Relaxed structures from a DFT study of these cases:
- a 2-atom W cluster on monolayer MoTe2
- a single W adatom on monolayer MoTe2
- a 3-atom W cluster on monolayer MoTe2
- a 4-atom W cluster on monolayer MoTe2
- a 5-atom W cluster on monolayer MoTe2
- a 6-atom W cluster on monolayer MoTe2

They can include metastable forms and reference structures, such as a clean host or a free molecule. Learned potentials proposed many of the starting structures, and made any amorphous part.

A slab (Mo16Te32W6, net moment 1.3 μB), relaxed in rev-vdW-DF2:
54
Lattice="14.1524 0 0 7.0762 12.2564 0 0 0 22.0907" pbc="T T F"
Te 10.585 10.24 1.939
Te 14.181 10.231 1.945
Te 1.759 1.032 1.999
Te 5.31 1.016 2.003
Te 8.848 1.01 1.981
Te 12.386 1.011 1.987
Te 10.603 4.045 1.955
Te 3.535 4.078 1.978
Te 7.058 4.087 1.975
Te 14.154 4.073 1.988
Te 5.318 7.148 2
Te 8.818 7.154 1.957
Te 12.375 7.162 1.976
Te 15.96 7.161 1.966
Te 7.083 10.216 2.026
Te 17.704 10.22 2.013
Mo 10.547 6.091 3.744
Mo 12.373 9.29 3.735
Mo 10.62 0.021 3.815
Mo 14.149 0.022 3.821
Mo 12.374 3.042 3.8
Mo 1.789 3.072 3.807
Mo 5.299 3.075 3.8
Mo 8.807 3.057 3.774
Mo 3.552 6.1 3.794
Mo 7.089 6.106 3.801
Mo 14.205 6.133 3.758
Mo 5.311 9.179 3.824
Mo 8.889 9.18 3.802
Mo 15.906 9.193 3.798
Mo 10.596 12.244 3.796
Mo 14.168 12.239 3.794
Te 12.348 7.19 5.391
Te 1.779 1.028 5.624
Te 5.308 1.015 5.596
Te 8.836 1.032 5.616
Te 12.38 1.027 5.642
Te 3.546 4.081 5.635
Te 7.067 4.07 5.622
Te 10.589 4.074 5.584
Te 14.133 4.121 5.618
Te 5.319 7.13 5.621
Te 8.876 7.127 5.644
Te 15.941 7.154 5.606
Te 7.101 10.208 5.611
Te 10.635 10.223 5.628
Te 14.135 10.183 5.638
Te 17.685 10.219 5.615
W 12.279 7.238 8.062
W 11.04 4.787 8.238
W 13.508 5.138 8.156
W 9.887 6.706 8.274
W 15.026 7.085 8.255
W 13.925 9.043 8.26

A slab (Mo16Te32W6, net moment 1.8 μB), relaxed in PBEsol:
54
Lattice="13.9651 0 0 6.9826 12.0942 0 0 0 21.7983" pbc="T T F"
Te 1.76 0.958 1.893
Te 12.206 0.957 1.89
Te 3.542 4.044 1.889
Te 6.982 4.027 1.94
Te 10.423 4.045 1.89
Te 12.183 7.092 1.892
Te 15.747 7.092 1.889
Te 10.479 10.082 1.943
Te 17.452 10.081 1.941
Te 5.238 1.009 1.957
Te 8.729 1.009 1.962
Te 13.967 4.032 1.959
Te 5.228 7.05 1.982
Te 8.736 7.051 1.981
Te 6.983 10.087 1.981
Te 13.966 10.079 1.957
Mo 1.899 2.938 3.677
Mo 12.065 2.935 3.678
Mo 17.389 6.008 3.749
Mo 13.968 6.224 3.677
Mo 6.981 -0.001 3.76
Mo 13.962 0.068 3.751
Mo 5.236 3.035 3.753
Mo 8.729 3.039 3.754
Mo 6.984 6.014 3.764
Mo 10.532 6.01 3.751
Mo 8.755 9.086 3.764
Mo 12.213 9.066 3.753
Mo 15.721 9.064 3.753
Mo 19.174 9.088 3.764
Mo 10.467 12.091 3.753
Mo 17.47 12.087 3.754
Te 13.966 4.032 5.12
Te 5.22 7.045 5.532
Te 8.742 7.047 5.536
Te 6.982 10.094 5.536
Te 1.753 0.992 5.618
Te 5.232 1.012 5.559
Te 8.734 1.011 5.554
Te 12.211 0.992 5.618
Te 3.509 4.033 5.62
Te 6.982 4.015 5.574
Te 10.455 4.032 5.619
Te 12.21 7.069 5.618
Te 15.721 7.069 5.62
Te 10.49 10.088 5.572
Te 13.967 10.072 5.559
Te 17.442 10.086 5.574
W 12.631 3.262 7.288
W 15.305 3.26 7.282
W 13.967 5.576 7.283
W 13.971 2.633 9.347
W 12.759 4.732 9.349
W 15.18 4.731 9.348

A slab (Mo16Te32W6, net moment 1.9 μB), relaxed in rev-vdW-DF2:
54
Lattice="14.1524 0 0 7.0762 12.2564 0 0 0 22.0907" pbc="T T F"
Te 1.784 0.97 1.934
Te 12.368 0.971 1.936
Te 3.59 4.097 1.934
Te 10.563 4.097 1.936
Te 12.346 7.189 1.934
Te 15.958 7.189 1.934
Te 5.308 1.022 2.006
Te 8.846 1.022 2.008
Te 7.076 4.083 1.988
Te 14.151 4.085 1.98
Te 5.3 7.146 2.027
Te 8.852 7.146 2.028
Te 7.076 10.221 2.028
Te 10.618 10.216 1.987
Te 14.153 10.214 2.006
Te 17.688 10.215 1.988
Mo 1.916 2.979 3.719
Mo 12.236 2.979 3.722
Mo 14.152 6.298 3.719
Mo 7.076 0 3.813
Mo 14.152 0.072 3.8
Mo 5.309 3.077 3.805
Mo 8.844 3.078 3.806
Mo 7.075 6.096 3.817
Mo 10.676 6.092 3.8
Mo 17.628 6.092 3.799
Mo 8.874 9.209 3.817
Mo 12.372 9.188 3.805
Mo 15.933 9.188 3.805
Mo 19.431 9.207 3.817
Mo 10.605 12.249 3.805
Mo 17.702 12.248 3.806
Te 14.154 4.086 5.178
Te 5.302 1.025 5.615
Te 8.851 1.025 5.615
Te 7.075 4.071 5.635
Te 5.288 7.139 5.595
Te 8.862 7.14 5.594
Te 7.077 10.233 5.594
Te 10.628 10.222 5.634
Te 14.153 10.207 5.615
Te 17.677 10.22 5.635
Te 1.776 1.014 5.67
Te 12.377 1.012 5.672
Te 3.547 4.083 5.67
Te 10.603 4.085 5.672
Te 12.381 7.159 5.67
Te 15.924 7.159 5.67
W 12.811 3.312 7.373
W 15.494 3.312 7.378
W 14.153 5.633 7.378
W 14.149 2.675 9.449
W 12.93 4.787 9.45
W 15.369 4.787 9.455
